Relaxed structures: P63/mmc Nd(0001) on R-3 BaSnF6(11-20)

8 cells of Nd(0001) on 3 of BaSnF6(11-20), with [11-20] along [0001]; the film is strained by −0.8% and −0.9% in the plane and +1.0% along its normal. The learned potential PET-MAD placed the film on the substrate, for up to three pairs of terminations. DFT then relaxed up to 6 Å on each side of the interface, with the rest of the substrate held and the rest of the film rigid, and the same atoms of each slab alone.

The interface (Ba15F90Nd32Sn15), relaxed in r2SCAN+rVV10:
152
Lattice="3.6585 6.3382 0 -10.9806 6.3382 0 0 0 43.2" pbc="T T F"
F 0.851 2.129 7.289
F -5.25 8.467 7.289
F -0.37 8.467 7.289
F -6.449 3.863 7.597
F -1.569 3.863 7.597
F -7.67 10.201 7.597
F -3.837 4.99 8.276
F 1.042 4.99 8.276
F -5.059 11.329 8.276
Sn -3.077 3.184 8.639
Sn 1.802 3.184 8.639
Sn -4.299 9.522 8.639
Ba -6.084 6.325 8.862
Ba -1.204 6.325 8.862
Ba -7.305 12.664 8.862
F -2.262 1.412 9.078
F -8.363 7.75 9.078
F -3.484 7.75 9.078
F -4.569 2.666 9.848
F 0.311 2.666 9.848
F -5.79 9.004 9.848
F -2.153 4.037 10.2
F -8.254 10.375 10.2
F -3.374 10.375 10.2
F -9.478 5.479 10.959
F -4.598 5.479 10.959
F 0.281 5.479 10.959
F -0.87 0.502 11.38
F -6.971 6.84 11.38
F -2.091 6.84 11.38
F -9.217 8.132 12.031
F -4.337 8.132 12.031
F 0.543 8.132 12.031
Ba -0.621 3.169 12.396
Ba -6.721 9.507 12.396
Ba -1.842 9.507 12.396
Sn -8.54 6.334 12.476
Sn -3.66 6.334 12.476
Sn 1.22 6.334 12.476
F -2.982 4.525 12.876
F 1.898 4.525 12.876
F -4.203 10.863 12.876
F -5.235 5.825 13.548
F -0.356 5.825 13.548
F -6.456 12.163 13.548
F -1.488 0.873 13.963
F -7.589 7.211 13.963
F -2.71 7.211 13.963
F 0.878 2.297 14.619
F -5.223 8.635 14.619
F -0.343 8.635 14.619
F -6.356 3.682 15.034
F -1.476 3.682 15.034
F -7.577 10.02 15.034
F -8.609 4.983 15.706
F -3.729 4.983 15.706
F 1.15 4.983 15.706
Ba 0 0 16.121
Sn -3.05 3.169 16.121
Sn 1.829 3.169 16.121
Ba -6.101 6.338 16.121
Ba -1.221 6.338 16.121
Sn -4.272 9.507 16.121
F -8.472 7.694 16.536
F -3.593 7.694 16.536
F 1.287 7.694 16.536
F 0.255 2.656 17.208
F -5.846 8.994 17.208
F -0.966 8.994 17.208
F -6.979 4.042 17.623
F -2.099 4.042 17.623
F -8.2 10.38 17.623
F -4.613 5.466 18.279
F 0.267 5.466 18.279
F -5.834 11.804 18.279
F -0.866 0.513 18.694
F -6.967 6.851 18.694
F -2.087 6.851 18.694
F -3.119 1.814 19.366
F -9.22 8.152 19.366
F -4.34 8.152 19.366
Ba -6.684 9.496 19.648
Sn -3.654 6.341 19.746
Sn 1.227 6.33 19.74
Ba -5.5 3.203 19.785
Sn -8.558 6.351 19.783
F -7.796 4.571 20.148
Ba -0.553 3.041 20.185
F 2.066 4.586 20.208
F -2.952 4.593 20.313
F -0.291 5.719 20.865
F -5.206 5.848 20.863
F -6.404 12.117 20.897
F -2.766 7.331 21.221
F 2.12 7.047 21.333
F -7.571 7.227 21.26
F 1.105 2.951 22.008
F -5.95 9.666 22.159
F -2.976 9.921 22.328
F -1.666 3.591 22.741
F 0.131 8.022 22.974
Ba -8.293 10.769 23.043
Ba -1.553 6.122 23.2
Ba -6.313 6.049 23.32
Sn -4.385 9.04 23.559
F -3.964 5.631 23.654
F -7.511 8.299 24.175
F -4.528 10.927 24.323
Sn -2.477 2.675 24.432
F 0.533 5.073 24.4
F -2.22 8.391 24.522
Sn -0.17 1.226 25.2
F -1.677 5.716 25.85
F -8.612 10.314 25.962
Nd -8.309 7.979 26.249
F -6.36 6.606 26.316
F 0.352 7.088 26.443
F -6.328 9.414 26.411
F -3.746 6.912 26.47
Nd 0.283 4.715 26.647
F -3.589 9.508 26.591
Nd -1.7 8.068 26.693
F -8.632 5.828 27.06
Nd -7.089 11.439 27.369
Nd -3.238 4.859 27.489
Nd -1.717 1.635 27.933
Nd -5.1 8.103 27.876
Nd -6.707 4.889 28.06
Nd -1.596 6.075 30.423
Nd -3.589 2.866 30.507
Nd 0.268 2.921 30.511
Nd 2.027 5.964 30.561
Nd -8.983 6.08 30.651
Nd -7.168 9.24 30.66
Nd -5.152 6.11 30.794
Nd -3.426 9.235 30.839
Nd -1.594 1.783 33.622
Nd -7.084 4.952 33.622
Nd -3.424 4.952 33.622
Nd 0.235 4.952 33.622
Nd -8.915 8.121 33.622
Nd -5.255 8.121 33.622
Nd -1.595 8.121 33.622
Nd -7.085 11.29 33.622
Nd 0.233 0.726 36.485
Nd -5.257 3.895 36.485
Nd -1.597 3.895 36.485
Nd 2.062 3.895 36.485
Nd -7.088 7.064 36.485
Nd -3.428 7.064 36.485
Nd 0.232 7.064 36.485
Nd -5.258 10.233 36.485

The strained slab of P63/mmc Nd(0001) alone (Nd32), relaxed in r2SCAN+rVV10:
32
Lattice="3.6585 6.3382 0 -10.9806 6.3382 0 0 0 22.4" pbc="T T F"
Nd -7.224 4.524 6.915
Nd -3.618 4.517 6.895
Nd 0.098 4.524 6.916
Nd -9.09 7.72 6.903
Nd -1.77 7.721 6.901
Nd -7.279 10.857 6.896
Nd -1.762 1.367 6.969
Nd -5.423 7.703 6.969
Nd -3.692 2.468 9.741
Nd -0.01 2.484 9.744
Nd -9.16 5.628 9.695
Nd -1.842 5.628 9.694
Nd -7.353 8.807 9.742
Nd -3.671 8.821 9.743
Nd -5.498 5.641 9.769
Nd 1.821 5.642 9.769
Nd -0.019 0.29 12.855
Nd -5.51 3.46 12.855
Nd -1.85 3.46 12.855
Nd 1.81 3.46 12.855
Nd -7.34 6.629 12.855
Nd -3.68 6.629 12.855
Nd -0.021 6.629 12.855
Nd -5.511 9.798 12.855
Nd -3.683 2.403 15.718
Nd -0.023 2.403 15.718
Nd -9.173 5.572 15.718
Nd -5.513 5.572 15.718
Nd -1.853 5.572 15.718
Nd 1.806 5.572 15.718
Nd -7.344 8.741 15.718
Nd -3.684 8.741 15.718
